Relaxed structures from a DFT study of Nb on Mg's site in MgO (Fm-3m)

They can include metastable forms and reference structures, such as a clean host or a free molecule. Learned potentials proposed many of the starting structures, and made any amorphous part.

A periodic cell (Mg79NbO80, charge +1, net moment 2 μB), relaxed in DD-r2SCAN (33.3% exact exchange):
160
Lattice="4.1658 8.3316 -8.3316 8.3316 8.3316 4.1658 8.3316 -8.3316 4.1658" pbc="T T T"
O 6.242 6.254 -6.255
Mg 4.165 6.221 -6.202
Mg 8.338 6.248 -6.243
Mg 6.275 8.332 -6.201
Mg 8.338 10.416 -6.243
O 8.328 2.081 -4.167
Mg 10.364 2.133 -4.166
O 2.082 4.166 -4.165
Mg 4.165 4.159 -4.157
O 6.246 4.166 -4.166
Mg 8.322 4.174 -4.166
O 10.415 4.168 -4.167
O 4.164 6.243 -4.154
Mg 6.249 6.246 -4.155
O 8.329 6.249 -4.167
Mg 10.414 6.253 -4.165
O 6.252 8.332 -4.155
Mg 8.338 8.332 -4.158
O 10.414 8.332 -4.166
O 8.329 10.415 -4.167
Mg 10.414 10.41 -4.165
O 10.415 12.495 -4.167
Mg 6.248 0 -2.083
O 8.331 0 -2.084
O 2.076 2.077 -2.075
Mg 4.172 2.084 -2.086
O 6.248 2.082 -2.083
Mg 8.324 2.084 -2.079
O 10.42 2.077 -2.09
O 14.573 2.077 -2.089
O 4.164 4.162 -2.078
Mg 6.248 4.164 -2.083
O 8.333 4.162 -2.087
Mg 10.412 4.173 -2.079
O 12.496 4.166 -2.083
Mg 14.58 4.173 -2.077
O 6.248 6.246 -2.083
Mg 8.332 6.246 -2.087
O 10.415 6.248 -2.086
O 14.579 6.249 -2.082
Mg 12.497 6.253 -2.082
Mg 6.248 8.332 -2.082
O 8.333 8.332 -2.087
Mg 10.419 8.332 -2.088
O 12.499 8.332 -2.084
Mg 14.576 8.332 -2.087
Mg 8.332 10.418 -2.087
O 10.415 10.416 -2.086
Mg 12.497 10.411 -2.082
O 14.579 10.414 -2.082
Mg 10.412 12.491 -2.079
O 12.496 12.497 -2.083
Mg 14.58 12.49 -2.077
Mg 10.386 0 -2.036
O 12.496 0 -2.001
Mg 12.496 2.11 -2.036
Mg 6.252 -2.084 0.001
O 8.332 -2.082 -0.001
Mg 10.41 -2.085 0.011
Nb -0.001 0 0
O 2.098 0 0.001
Mg 4.193 0 0.002
O 6.25 0 0.001
Mg 8.325 0 0.009
O 10.408 0 0.012
Mg 12.495 0 0.037
Mg 2.132 2.132 0.001
O 4.168 2.081 0.002
Mg 6.252 2.084 0.001
O 8.332 2.082 -0.001
Mg 10.41 2.085 0.011
O 12.496 2.089 0.012
Mg 14.581 2.086 0.011
Mg 4.174 4.174 0.001
O 6.25 4.166 0.001
Mg 8.331 4.159 -0.008
O 10.414 4.166 0
Mg 12.497 4.172 0.009
O 14.578 4.166 0
Mg 16.653 4.158 0
Mg 6.247 6.246 -0.01
O 8.332 6.243 -0.011
Mg 10.417 6.246 -0.01
O 12.495 6.249 0.002
Mg 14.576 6.248 0
Mg 18.696 6.199 0
O 16.66 6.251 -0.001
Mg 8.333 8.332 -0.036
O 10.42 8.332 -0.011
Mg 12.503 8.332 -0.008
O 14.578 8.332 0
Mg 16.635 8.332 -0.001
O 18.729 8.332 0
Mg 10.417 10.417 -0.01
O 12.495 10.414 0.002
Mg 14.576 10.416 0
Mg 8.331 6.221 2.037
O 8.331 8.332 2.002
Mg 10.441 8.332 2.037
O 4.165 -4.166 2.083
Mg 6.247 -4.158 2.078
O 8.331 -4.166 2.084
Mg 10.416 -4.159 2.08
O 6.249 -2.083 2.083
Mg 8.331 -2.079 2.083
O 10.413 -2.084 2.086
Mg 12.496 -2.086 2.088
O 4.165 0 2.083
Mg 6.252 0 2.087
O 8.329 0 2.085
Mg 10.409 0 2.089
O 12.495 0 2.088
O 6.249 2.083 2.083
Mg 8.331 2.079 2.083
O 10.413 2.084 2.086
Mg 12.496 2.086 2.088
O 14.58 2.085 2.083
O 4.165 4.166 2.083
Mg 6.247 4.158 2.078
O 8.331 4.166 2.084
Mg 10.416 4.159 2.08
O 12.495 4.17 2.088
Mg 14.58 4.167 2.083
O 16.664 4.17 2.079
Mg 12.504 6.248 2.079
O 14.58 6.25 2.083
Mg 16.655 6.248 2.087
O 6.254 6.254 2.09
O 10.408 6.255 2.091
O 18.752 6.255 2.076
O 12.497 8.332 2.085
O 8.331 -6.233 4.166
O 10.413 -4.164 4.167
Mg 8.331 -4.137 4.166
O 8.331 -2.081 4.166
Mg 10.414 -2.078 4.166
O 12.498 -2.083 4.168
Mg 8.331 0 4.166
O 10.414 0 4.167
Mg 12.49 0 4.159
O 14.576 0 4.156
O 8.331 2.081 4.166
Mg 10.414 2.078 4.166
O 12.498 2.083 4.168
Mg 14.578 2.086 4.156
O 16.664 2.089 4.154
Mg 8.331 4.137 4.166
O 10.413 4.164 4.167
Mg 12.506 4.158 4.166
O 14.581 4.166 4.167
Mg 16.663 4.172 4.158
O 8.331 6.233 4.166
Mg 10.463 6.199 4.167
O 12.499 6.251 4.168
Mg 12.489 -2.084 6.243
O 12.497 0 6.249
Mg 14.553 0 6.202
Mg 12.489 2.084 6.243
Mg 16.663 2.11 6.202
O 14.586 2.077 6.256

A periodic cell (Mg79NbO80, charge +3), relaxed in r2SCAN:
160
Lattice="4.2038 8.4076 -8.4076 8.4076 8.4076 4.2038 8.4076 -8.4076 4.2038" pbc="T T T"
O 6.282 6.327 -6.328
Mg 4.203 6.228 -6.23
Mg 6.38 8.408 -6.231
O 8.411 2.088 -4.205
Mg 10.433 2.179 -4.204
O 2.101 4.204 -4.203
Mg 4.202 4.189 -4.188
O 6.299 4.207 -4.208
Mg 8.392 4.218 -4.205
O 10.524 4.201 -4.206
O 4.202 6.32 -4.207
Mg 6.309 6.299 -4.189
O 8.401 6.308 -4.213
Mg 10.507 6.319 -4.206
O 6.286 8.408 -4.211
Mg 8.421 8.408 -4.195
O 10.505 8.408 -4.209
O 8.401 10.507 -4.213
Mg 10.507 10.496 -4.206
O 10.524 12.615 -4.206
O 12.61 0 -2.209
Mg 6.305 0 -2.102
O 8.414 0 -2.12
O 2.078 2.081 -2.078
Mg 4.218 2.109 -2.106
O 6.305 2.101 -2.102
Mg 8.392 2.109 -2.097
O 10.532 2.081 -2.125
O 14.69 2.081 -2.124
O 4.199 4.201 -2.095
Mg 6.305 4.204 -2.102
O 8.411 4.201 -2.108
Mg 10.502 4.221 -2.098
O 12.609 4.201 -2.116
Mg 14.717 4.221 -2.095
O 6.305 6.307 -2.102
Mg 8.407 6.302 -2.114
O 10.506 6.307 -2.104
Mg 12.609 6.319 -2.1
O 14.71 6.307 -2.098
Mg 16.798 6.3 -2.107
Mg 6.305 8.408 -2.102
O 8.404 8.408 -2.116
Mg 10.514 8.408 -2.115
O 12.605 8.408 -2.098
Mg 14.699 8.408 -2.107
O 16.82 8.408 -2.083
Mg 8.407 10.513 -2.114
O 10.506 10.509 -2.104
Mg 12.609 10.496 -2.1
O 14.71 10.509 -2.098
Mg 16.798 10.515 -2.107
Mg 10.502 12.594 -2.098
O 12.609 12.615 -2.116
Mg 14.717 12.594 -2.095
Mg 10.434 0 -2.027
Mg 12.61 2.179 -2.026
Mg 8.409 8.408 -0.077
Mg 6.317 -2.105 0
O 8.416 -2.1 -0.005
Mg 10.503 -2.107 0.017
Nb -0.001 0 0
O 1.994 0 0.001
Mg 4.281 0 0.002
O 6.32 0 -0.003
Mg 8.398 0 0.015
O 10.528 0 -0.005
O 4.2 2.088 0.001
Mg 6.317 2.105 0
O 8.416 2.099 -0.005
Mg 10.503 2.107 0.017
O 12.61 2.088 -0.003
Mg 14.717 2.109 0.015
Mg 2.177 2.179 0.001
Mg 4.219 4.218 0.001
O 6.312 4.207 0.005
Mg 8.408 4.189 -0.015
O 10.509 4.204 0
Mg 12.61 4.218 0.016
O 14.706 4.201 -0.004
Mg 16.799 4.189 -0.001
Mg 18.841 6.228 0
Mg 6.301 6.299 -0.014
O 8.408 6.32 0.004
Mg 10.515 6.3 -0.016
O 12.602 6.308 0.006
Mg 14.701 6.302 0
O 16.818 6.32 -0.001
O 10.49 8.408 0.006
Mg 12.62 8.408 -0.014
O 14.698 8.408 0.004
Mg 16.737 8.408 -0.001
O 19.024 8.408 0
Mg 10.515 10.515 -0.016
O 12.602 10.507 0.006
Mg 14.701 10.513 0
Mg 12.609 0 0.078
Mg 8.408 6.228 2.027
Mg 10.584 8.408 2.027
O 4.203 -4.204 2.102
Mg 6.301 -4.187 2.095
O 8.409 -4.207 2.117
Mg 10.516 -4.187 2.098
Mg 4.219 -2.107 2.108
O 6.308 -2.101 2.099
Mg 8.409 -2.088 2.101
O 10.512 -2.101 2.105
Mg 12.611 -2.105 2.114
O 4.198 0 2.083
Mg 6.319 0 2.107
O 8.413 0 2.099
Mg 10.504 0 2.116
O 12.614 0 2.117
Mg 4.219 2.107 2.108
O 6.308 2.101 2.099
Mg 8.409 2.088 2.101
O 10.512 2.101 2.105
Mg 12.611 2.105 2.114
O 14.713 2.101 2.102
O 4.203 4.204 2.102
Mg 6.301 4.187 2.095
O 8.409 4.207 2.117
Mg 10.516 4.187 2.098
O 12.607 4.207 2.109
Mg 14.713 4.204 2.102
O 16.819 4.207 2.096
O 6.328 6.327 2.125
O 10.486 6.327 2.125
Mg 12.626 6.299 2.098
O 14.713 6.307 2.102
Mg 16.8 6.299 2.106
O 18.939 6.327 2.079
O 12.603 8.408 2.121
O 8.407 8.408 2.21
O 8.407 -6.413 4.204
O 10.494 -4.207 4.206
Mg 8.407 -4.123 4.204
O 8.407 -2.089 4.204
Mg 10.511 -2.088 4.206
O 12.617 -2.1 4.213
Mg 8.407 0 4.204
O 10.513 0 4.21
Mg 12.596 0 4.195
O 14.732 0 4.211
O 8.407 2.089 4.204
Mg 10.511 2.088 4.206
O 12.617 2.1 4.213
Mg 14.709 2.109 4.189
O 16.816 2.088 4.208
Mg 8.407 4.123 4.204
O 10.494 4.207 4.206
Mg 12.626 4.189 4.205
O 14.719 4.201 4.208
Mg 16.816 4.218 4.189
Mg 10.585 6.228 4.205
O 12.607 6.32 4.205
O 8.407 6.413 4.204
Mg 14.638 0 6.231
Mg 16.815 2.179 6.23
O 14.736 2.081 6.329

A periodic cell (Mg79NbO80, charge +2, net moment 1 μB), relaxed in r2SCAN:
160
Lattice="4.2038 8.4076 -8.4076 8.4076 8.4076 4.2038 8.4076 -8.4076 4.2038" pbc="T T T"
Nb 4.202 6.306 -6.305
O 6.297 6.306 -6.304
Mg 6.38 8.457 -6.304
O 8.407 12.611 -6.3
O 8.406 2.102 -4.203
Mg 10.505 2.111 -4.208
O 12.612 2.092 -4.19
O 2.115 4.216 -4.217
O 6.29 4.216 -4.217
Mg 8.42 4.201 -4.195
O 10.512 4.202 -4.202
Mg 12.61 4.212 -4.203
O 4.202 6.306 -4.21
Mg 6.355 6.306 -4.152
O 8.408 6.306 -4.208
Mg 10.516 6.306 -4.198
O 6.29 8.396 -4.217
Mg 8.42 8.411 -4.195
O 10.512 8.41 -4.202
Mg 12.61 8.4 -4.203
O 8.406 10.51 -4.203
Mg 10.505 10.501 -4.208
O 12.611 10.52 -4.19
O 10.523 12.623 -4.189
O 12.61 14.713 -4.196
Mg 4.202 4.154 -4.127
O 12.61 -0.096 -2.101
Mg 6.297 0.002 -2.102
O 8.401 -0.005 -2.102
Mg 10.432 0.05 -2.102
O 2.1 2.102 -2.101
Mg 4.202 2.092 -2.088
O 6.299 2.105 -2.104
Mg 8.393 2.112 -2.101
O 10.521 2.092 -2.102
O 14.699 2.092 -2.099
Mg 12.61 2.158 -2.101
O 4.201 4.209 -2.095
Mg 6.31 4.201 -2.088
O 8.405 4.203 -2.105
Mg 10.508 4.212 -2.101
O 12.61 4.209 -2.101
Mg 14.712 4.212 -2.1
O 6.298 6.306 -2.101
Mg 8.417 6.306 -2.093
O 10.508 6.306 -2.103
Mg 12.61 6.306 -2.101
O 14.712 6.306 -2.099
O 8.405 8.408 -2.105
Mg 10.508 8.4 -2.101
O 12.61 8.403 -2.101
Mg 14.712 8.4 -2.1
O 16.815 8.409 -2.096
Mg 8.393 10.5 -2.101
O 10.521 10.52 -2.102
Mg 12.61 10.454 -2.101
O 14.699 10.52 -2.099
Mg 10.432 12.562 -2.102
Mg 14.788 12.562 -2.1
O 12.61 12.707 -2.101
Mg 6.304 -2.102 0.001
O 8.406 -2.102 -0.005
O 2.086 -0.012 0.016
Mg 4.215 0.003 -0.004
O 6.304 0 0.001
Mg 8.393 0.003 0.006
O 10.522 -0.012 -0.014
Mg 2.106 2.111 -0.002
O 4.199 2.099 0.006
Mg 6.304 2.102 0.001
O 8.409 2.099 -0.004
Mg 10.503 2.111 0.004
O 12.608 2.092 -0.012
Mg 14.715 2.111 0.006
Mg 4.201 4.202 0.009
O 6.304 4.204 0.001
Mg 8.407 4.202 -0.007
O 10.509 4.202 -0.002
Mg 12.61 4.212 0.001
O 14.708 4.202 0.001
Mg 16.8 4.201 -0.006
Mg 6.304 6.306 0.001
O 8.406 6.306 -0.006
Mg 10.513 6.306 -0.007
O 12.608 6.306 0.002
Mg 14.704 6.306 -0.004
O 16.812 6.306 0.006
Mg 18.865 6.306 -0.049
Mg 8.407 8.41 -0.007
O 10.509 8.41 -0.002
Mg 12.61 8.4 0.001
O 14.708 8.41 0.001
Mg 16.8 8.411 -0.006
O 18.93 8.396 0.015
Mg 10.503 10.501 0.004
O 12.608 10.519 -0.012
Mg 14.715 10.501 0.006
Mg 10.458 -2.102 0.051
Mg 12.609 0.05 0.077
O 4.208 -4.198 2.105
Mg 6.312 -4.206 2.104
O 8.411 -4.205 2.102
Mg 10.501 -4.207 2.117
Mg 4.25 -2.102 2.105
O 6.311 -2.102 2.103
Mg 8.398 -2.102 2.114
O 10.513 -2.102 2.104
O 4.208 -0.005 2.105
Mg 6.312 0.002 2.104
O 8.411 0.001 2.102
Mg 10.501 0.003 2.117
O 12.608 -0.005 2.109
Mg 14.717 0.003 2.116
Mg 4.215 2.112 2.103
O 6.31 2.105 2.106
Mg 8.407 2.092 2.09
O 10.508 2.102 2.103
Mg 12.609 2.112 2.116
O 14.707 2.099 2.1
Mg 6.299 4.201 2.09
O 8.408 4.209 2.097
Mg 10.516 4.201 2.089
O 12.605 4.203 2.104
Mg 14.704 4.202 2.102
O 16.808 4.209 2.101
O 6.31 6.306 2.103
Mg 8.408 6.306 2.055
O 10.503 6.306 2.102
Mg 12.618 6.306 2.092
O 14.705 6.306 2.103
Mg 16.766 6.306 2.101
O 18.923 6.306 2.102
O 8.408 8.402 2.097
Mg 10.516 8.411 2.089
O 12.606 8.408 2.104
Mg 12.608 -2.102 2.151
Mg 8.407 4.154 4.129
O 10.508 -4.206 4.208
O 8.408 -2.102 4.204
Mg 10.503 -2.102 4.213
O 12.61 -2.102 4.212
O 10.508 0.002 4.208
Mg 12.609 0.002 4.213
O 14.712 0 4.205
Mg 10.513 2.093 4.202
O 12.607 2.105 4.21
Mg 14.712 2.102 4.205
O 16.817 2.105 4.2
O 10.494 4.216 4.22
Mg 12.623 4.201 4.2
O 14.712 4.204 4.205
Mg 16.801 4.201 4.21
Mg 10.559 6.306 4.155
O 12.61 6.306 4.211
Mg 12.599 -2.102 6.299
Mg 14.707 0.003 6.294
Mg 12.623 2.092 6.307
O 14.717 2.099 6.31
Mg 16.814 2.112 6.294
Mg 16.815 0.05 8.333

A periodic cell (Mg79NbO80, charge +1, net moment 2 μB), relaxed in r2SCAN:
160
Lattice="4.2038 8.4076 -8.4076 8.4076 8.4076 4.2038 8.4076 -8.4076 4.2038" pbc="T T T"
Mg 4.203 6.281 -6.26
O 6.299 6.312 -6.312
Mg 8.414 6.305 -6.3
Mg 6.329 8.408 -6.259
Mg 8.414 10.511 -6.3
O 8.405 2.099 -4.205
Mg 10.46 2.151 -4.204
O 2.101 4.204 -4.203
Mg 4.203 4.198 -4.195
O 6.304 4.204 -4.204
Mg 8.398 4.212 -4.204
O 10.511 4.205 -4.205
O 4.202 6.3 -4.192
Mg 6.306 6.303 -4.193
O 8.406 6.305 -4.205
Mg 10.509 6.31 -4.203
O 6.309 8.408 -4.193
Mg 8.413 8.408 -4.196
O 10.509 8.408 -4.204
O 8.406 10.51 -4.205
Mg 10.509 10.505 -4.203
O 10.511 12.61 -4.205
Mg 6.305 0 -2.102
O 8.408 0 -2.103
Mg 10.484 0 -2.056
O 2.095 2.096 -2.094
Mg 4.21 2.103 -2.105
O 6.305 2.101 -2.101
Mg 8.4 2.103 -2.098
O 10.515 2.096 -2.109
Mg 12.61 2.127 -2.056
O 14.706 2.096 -2.109
O 4.202 4.199 -2.097
Mg 6.305 4.202 -2.102
O 8.409 4.199 -2.106
Mg 10.507 4.21 -2.098
O 12.611 4.203 -2.102
Mg 14.713 4.211 -2.096
O 6.305 6.303 -2.102
Mg 8.408 6.302 -2.107
O 10.51 6.304 -2.105
Mg 12.611 6.31 -2.101
O 14.712 6.306 -2.101
Mg 6.305 8.408 -2.102
O 8.409 8.408 -2.106
Mg 10.514 8.408 -2.107
O 12.613 8.408 -2.103
Mg 14.709 8.408 -2.106
Mg 8.408 10.513 -2.107
O 10.51 10.511 -2.105
Mg 12.611 10.506 -2.101
O 14.712 10.509 -2.101
Mg 10.507 12.605 -2.098
O 12.611 12.612 -2.102
Mg 14.713 12.604 -2.096
O 12.61 0 -2.017
Mg 6.309 -2.103 0.001
O 8.408 -2.101 -0.001
Mg 10.506 -2.104 0.011
Nb -0.001 0 0
O 2.116 0 0.001
Mg 4.232 0 0.002
O 6.307 0 0.001
Mg 8.401 0 0.009
O 10.503 0 0.012
Mg 12.609 0 0.038
O 4.205 2.099 0.002
Mg 6.309 2.103 0.001
O 8.408 2.101 -0.001
Mg 10.506 2.104 0.011
O 12.61 2.108 0.012
Mg 14.714 2.105 0.011
Mg 2.15 2.151 0.001
Mg 4.212 4.212 0.001
O 6.307 4.204 0.001
Mg 8.407 4.198 -0.008
O 10.509 4.204 0
Mg 12.611 4.21 0.008
O 14.711 4.204 0
Mg 16.806 4.196 0
Mg 6.304 6.303 -0.01
O 8.408 6.3 -0.011
Mg 10.512 6.303 -0.01
O 12.609 6.306 0.002
Mg 14.709 6.305 0
O 16.813 6.308 -0.001
Mg 18.868 6.257 0
Mg 8.409 8.408 -0.037
O 10.515 8.408 -0.011
Mg 12.617 8.408 -0.008
O 14.711 8.408 0
Mg 16.785 8.408 -0.001
O 18.901 8.408 0
Mg 10.512 10.512 -0.01
O 12.609 10.509 0.002
Mg 14.709 10.511 0
O 8.407 8.408 2.018
O 4.203 -4.204 2.102
Mg 6.305 -4.197 2.097
O 8.407 -4.204 2.103
Mg 10.51 -4.197 2.099
O 6.306 -2.102 2.102
Mg 8.407 -2.098 2.102
O 10.508 -2.103 2.106
Mg 12.61 -2.105 2.107
O 4.203 0 2.102
Mg 6.309 0 2.107
O 8.405 0 2.104
Mg 10.504 0 2.108
O 12.609 0 2.107
O 6.306 2.102 2.102
Mg 8.407 2.098 2.102
O 10.508 2.103 2.106
Mg 12.61 2.105 2.107
O 14.713 2.105 2.102
O 4.203 4.204 2.102
Mg 6.305 4.197 2.097
O 8.407 4.204 2.103
Mg 10.51 4.197 2.099
O 12.609 4.208 2.107
Mg 14.713 4.205 2.102
O 16.816 4.208 2.098
O 6.312 6.312 2.109
Mg 8.407 6.281 2.057
O 10.503 6.312 2.11
Mg 12.618 6.305 2.098
O 14.713 6.307 2.102
Mg 16.808 6.305 2.106
O 18.923 6.312 2.094
Mg 10.534 8.408 2.057
O 12.61 8.408 2.104
O 8.407 -6.291 4.204
Mg 8.407 -4.174 4.204
O 10.507 -4.203 4.205
O 8.407 -2.1 4.204
Mg 10.509 -2.097 4.204
O 12.612 -2.102 4.206
Mg 8.407 0 4.204
O 10.509 0 4.205
Mg 12.605 0 4.197
O 14.709 0 4.194
O 8.407 2.1 4.204
Mg 10.509 2.097 4.204
O 12.612 2.102 4.206
Mg 14.712 2.105 4.194
O 16.816 2.108 4.192
Mg 8.407 4.174 4.204
O 10.507 4.203 4.205
Mg 12.62 4.196 4.205
O 14.714 4.204 4.205
Mg 16.815 4.21 4.196
O 8.407 6.291 4.204
Mg 10.558 6.257 4.205
O 12.613 6.308 4.206
Mg 12.604 -2.103 6.3
O 12.611 0 6.306
Mg 14.688 0 6.26
Mg 12.604 2.103 6.3
O 14.719 2.096 6.313
Mg 16.815 2.127 6.26
